Relaxed crystal structures

RbCu4P2 (R-3m), relaxed in r2SCAN:
{"group": "R-3m", "cell": {"a": 3.964, "c": 26.593}, "sites": [["Rb", "3a", 0, 0, 0], ["Cu", "6c", 0, 0, 0.4404], ["Cu", "6c", 0, 0, 0.1452], ["P", "6c", 0, 0, 0.2349]]}

CsNiCuP2 (I-4m2), relaxed in r2SCAN:
{"group": "I-4m2", "cell": {"a": 3.954, "c": 13.801}, "sites": [["Cs", "2a", 0, 0, 0], ["Ni", "2c", 0, 0.5, 0.25], ["Cu", "2d", 0, 0.5, 0.75], ["P", "4e", 0, 0, 0.3283]]}

CsCu6P2 (I4/mmm), relaxed in r2SCAN:
{"group": "I4/mmm", "cell": {"a": 4.129, "c": 18.911}, "sites": [["Cs", "2a", 0, 0, 0], ["Cu", "8g", 0, 0.5, 0.3275], ["Cu", "4e", 0, 0, 0.2498], ["P", "4e", 0, 0, 0.3752]]}

CsCu6P2 (P4/mmm), relaxed in r2SCAN:
{"group": "P4/mmm", "cell": {"a": 4.099, "c": 9.581}, "sites": [["Cs", "1a", 0, 0, 0], ["Cu", "1b", 0, 0, 0.5], ["Cu", "1d", 0.5, 0.5, 0.5], ["Cu", "4i", 0, 0.5, 0.3472], ["P", "2h", 0.5, 0.5, 0.2483]]}

CsPdCu5P2 (P4/mmm), relaxed in r2SCAN:
{"group": "P4/mmm", "cell": {"a": 4.068, "c": 9.915}, "sites": [["Cs", "1a", 0, 0, 0], ["Cu", "1b", 0, 0, 0.5], ["Pd", "1d", 0.5, 0.5, 0.5], ["Cu", "4i", 0, 0.5, 0.3381], ["P", "2h", 0.5, 0.5, 0.2415]]}

CsPd2Cu4P2 (P4/mmm), relaxed in r2SCAN:
{"group": "P4/mmm", "cell": {"a": 4.168, "c": 9.772}, "sites": [["Cs", "1a", 0, 0, 0], ["Pd", "1b", 0, 0, 0.5], ["Pd", "1d", 0.5, 0.5, 0.5], ["Cu", "4i", 0, 0.5, 0.3342], ["P", "2h", 0.5, 0.5, 0.2455]]}

CsCu5AuP2 (P4/mmm), relaxed in r2SCAN:
{"group": "P4/mmm", "cell": {"a": 4.02, "c": 10.199}, "sites": [["Cs", "1a", 0, 0, 0], ["Cu", "1b", 0, 0, 0.5], ["Au", "1d", 0.5, 0.5, 0.5], ["Cu", "4i", 0, 0.5, 0.3316], ["P", "2h", 0.5, 0.5, 0.2304]]}

CsCu5AuP2 (P4/mmm), relaxed in r2SCAN:
{"group": "P4/mmm", "cell": {"a": 4.197, "c": 9.637}, "sites": [["Cs", "1a", 0, 0, 0], ["Au", "1b", 0, 0, 0.5], ["Cu", "1d", 0.5, 0.5, 0.5], ["Cu", "4i", 0, 0.5, 0.3344], ["P", "2h", 0.5, 0.5, 0.2484]]}

CsPdCu4AuP2 (P4/mmm), relaxed in r2SCAN:
{"group": "P4/mmm", "cell": {"a": 4.171, "c": 9.891}, "sites": [["Cs", "1a", 0, 0, 0], ["Au", "1b", 0, 0, 0.5], ["Pd", "1d", 0.5, 0.5, 0.5], ["Cu", "4i", 0, 0.5, 0.3307], ["P", "2h", 0.5, 0.5, 0.2423]]}

CsPtCu5P2 (P4/mmm), relaxed in PBEsol:
{"group": "P4/mmm", "cell": {"a": 4.044, "c": 9.731}, "sites": [["Cs", "1a", 0, 0, 0], ["Cu", "1b", 0, 0, 0.5], ["Pt", "1d", 0.5, 0.5, 0.5], ["Cu", "4i", 0, 0.5, 0.3346], ["P", "2h", 0.5, 0.5, 0.2361]]}

CsCu5AuP2 (P4/nmm), relaxed in r2SCAN:
{"group": "P4/nmm", "origin": 2, "cell": {"a": 5.932, "c": 9.609}, "sites": [["Cs", "2c", 0.25, 0.25, -0.0117], ["Au", "2c", 0.25, 0.25, 0.5285], ["Cu", "2b", 0.75, 0.25, 0.5], ["Cu", "8j", 0.5222, 0.5222, 0.6647], ["P", "4f", 0.75, 0.25, 0.2496]]}

CsCu5AuP2 (P3m1), relaxed in r2SCAN:
{"group": "P3m1", "cell": {"a": 4.072, "c": 10.977}, "sites": [["Cs", "1a", 0, 0, 0], ["P", "1b", "1/3", "2/3", 0.2525], ["Cu", "1c", "2/3", "1/3", 0.2738], ["Au", "1a", 0, 0, 0.3927], ["Cu", "1b", "1/3", "2/3", 0.4868], ["Cu", "1c", "2/3", "1/3", 0.5377], ["Cu", "1a", 0, 0, 0.6378], ["Cu", "1b", "1/3", "2/3", 0.72], ["P", "1c", "2/3", "1/3", 0.7473]]}
